Relaxed crystal structures

Sc4O4Te3 (Amm2), relaxed in r2SCAN+rVV10:
{"group": "Amm2", "cell": {"a": 8.616, "b": 3.673, "c": 12.161}, "sites": [["Sc", "2a", 0, 0, 0.0069], ["Sc", "2b", 0.5, 0, 0.0103], ["Sc", "4c", 0.2482, 0, 0.3734], ["O", "2a", 0, 0, 0.4318], ["O", "2b", 0.5, 0, 0.4262], ["O", "4c", 0.2449, 0, 0.9533], ["Te", "2a", 0, 0, 0.7031], ["Te", "4c", 0.3376, 0, 0.6857]]}

Sc4O4S3 (Amm2), relaxed in r2SCAN+rVV10:
{"group": "Amm2", "cell": {"a": 7.802, "b": 3.503, "c": 11.264}, "sites": [["Sc", "2a", 0, 0, 0.0103], ["Sc", "2b", 0.5, 0, -0.0045], ["Sc", "4c", 0.2375, 0, 0.3319], ["O", "2a", 0, 0, 0.4176], ["O", "2b", 0.5, 0, 0.3941], ["O", "4c", 0.2457, 0, 0.9328], ["S", "2a", 0, 0, 0.6921], ["S", "4c", 0.3641, 0, 0.6653]]}

Ho4O4S3 (Amm2), relaxed in r2SCAN+rVV10:
{"group": "Amm2", "cell": {"a": 8.069, "b": 3.737, "c": 11.958}, "sites": [["Ho", "2a", 0, 0, 0], ["Ho", "2b", 0.5, 0, 0.0175], ["Ho", "4c", 0.2359, 0, 0.687], ["O", "2a", 0, 0, 0.5928], ["O", "2b", 0.5, 0, 0.6203], ["O", "4c", 0.2447, 0, 0.0857], ["S", "2a", 0, 0, 0.3174], ["S", "4c", 0.3663, 0, 0.3526]]}

Nd4O4S3 (Amm2), relaxed in r2SCAN+rVV10:
{"group": "Amm2", "cell": {"a": 8.342, "b": 3.939, "c": 12.569}, "sites": [["Nd", "2a", 0, 0, 0], ["Nd", "2b", 0.5, 0, 0.0189], ["Nd", "4c", 0.2347, 0, 0.6934], ["O", "2a", 0, 0, 0.5932], ["O", "2b", 0.5, 0, 0.6225], ["O", "4c", 0.2436, 0, 0.091], ["S", "2a", 0, 0, 0.3169], ["S", "4c", 0.3706, 0, 0.3568]]}
